Relaxed surfaces of AlGa2N3 (I-4m2)

Miller indices refer to the conventional cell with roughly a = 3.2 Å, c = 13.4 Å. A slab's termination, or an adsorbate's site, needn't be the most stable one. Unless it was free, the lattice is the bulk crystal's, which may come from another functional.

A (116) slab (7 Al, 14 Ga and 21 N atoms), relaxed in r2SCAN:
42
Lattice="4.4588 0 0 0 9.4456 0 0 0 23.4701" pbc="T T F"
N 1.022 1.528 6.984
N 1.088 4.732 6.966
N 1.084 7.904 7.068
Ga 0.188 3.145 7.185
Ga 0.186 6.313 7.223
Al 0.163 9.426 7.227
Ga 2.209 1.556 8.512
Al 2.214 7.859 8.546
N 3.299 9.399 8.534
N 3.301 3.15 8.567
Ga 2.21 4.74 8.553
N 3.315 6.33 8.624
N 1.097 7.819 10.119
N 1.094 1.567 10.152
Ga 4.434 3.158 10.183
N 1.093 4.756 10.198
Al 4.437 6.287 10.178
Ga 4.44 9.42 10.157
Ga 2.198 1.58 11.747
Al 2.199 4.71 11.735
N 3.315 6.242 11.698
Ga 2.198 7.84 11.723
N 3.315 9.433 11.735
N 3.315 3.177 11.772
Ga 4.44 0 13.313
Al 4.437 3.133 13.293
N 1.093 4.664 13.272
Ga 4.434 6.261 13.287
N 1.094 7.853 13.318
N 1.097 1.601 13.351
N 3.315 3.09 14.846
N 3.299 0.021 14.936
Al 2.214 1.56 14.924
Ga 2.21 4.68 14.917
N 3.301 6.27 14.903
Ga 2.209 7.863 14.958
Ga 0.186 3.106 16.247
Al 0.163 9.439 16.243
Ga 0.188 6.275 16.285
N 1.084 1.516 16.402
N 1.088 4.687 16.505
N 1.022 7.892 16.486

A (100) slab (7 Al, 14 Ga and 21 N atoms), relaxed in r2SCAN:
42
Lattice="3.1528 0 0 0 13.3398 0 0 0 23.3985" pbc="T T F"
N 1.576 3.349 6.933
N 1.576 7.776 7.001
N 1.576 12.374 6.96
Ga 0 4.269 7.169
Ga 0 8.694 7.17
Al 0 13.184 7.172
Ga 1.576 2.213 8.507
N 0 5.638 8.53
Al 1.576 6.674 8.508
N 0 10.06 8.522
Ga 1.576 11.178 8.479
N 0 1.095 8.558
Al 0 0.021 10.139
N 1.576 3.356 10.121
Ga 0 4.488 10.14
N 1.576 7.741 10.116
Ga 0 8.895 10.125
N 1.576 12.307 10.119
N 0 1.082 11.699
Ga 1.576 2.225 11.699
N 0 5.649 11.699
Al 1.576 6.703 11.699
N 0 10.029 11.699
Ga 1.576 11.171 11.699
Al 0 0.021 13.259
N 1.576 3.356 13.277
Ga 0 4.488 13.259
N 1.576 7.741 13.282
Ga 0 8.895 13.273
N 1.576 12.307 13.28
N 0 1.095 14.841
Ga 1.576 2.213 14.892
N 0 5.638 14.869
Al 1.576 6.674 14.891
N 0 10.06 14.876
Ga 1.576 11.178 14.919
Ga 0 4.269 16.229
Ga 0 8.694 16.228
Al 0 13.184 16.227
N 1.576 7.776 16.397
N 1.576 12.374 16.439
N 1.576 3.349 16.465

A (101) slab (5 Al, 10 Ga and 15 N atoms), relaxed in r2SCAN with the first 12 atoms held:
30
Lattice="3.1528 0 0 -1.5764 6.8537 0 0 0 28.4949" pbc="T T F"
Ga 0 2.901 11.309
N 1.576 6.064 12.056
Ga 1.576 0.327 12.32
N 0 3.654 13.107
Al 1.576 4.678 13.349
N 1.576 1.07 14.116
Ga 0 2.176 14.377
N 1.576 5.339 15.125
Ga 0 6.455 15.388
N 0 2.929 16.175
Al 1.576 3.953 16.417
N 1.576 0.345 17.184
N 0 5.19 7.022
Al 1.576 5.91 7.415
N 1.576 2.56 8.081
Ga 0 3.574 8.083
N 1.576 6.82 9.039
Ga 1.576 1.083 9.239
N 0 4.376 10.063
Al 1.576 5.379 10.278
N 1.576 1.796 11.095
Ga 0 1.454 17.409
N 1.576 4.614 18.21
Ga 0 5.729 18.424
N 0 2.206 19.255
Al 1.576 3.215 19.507
N 0 6.511 20.33
Ga 0 0.743 20.481
N 1.576 3.919 21.245
Ga 0 4.845 21.305
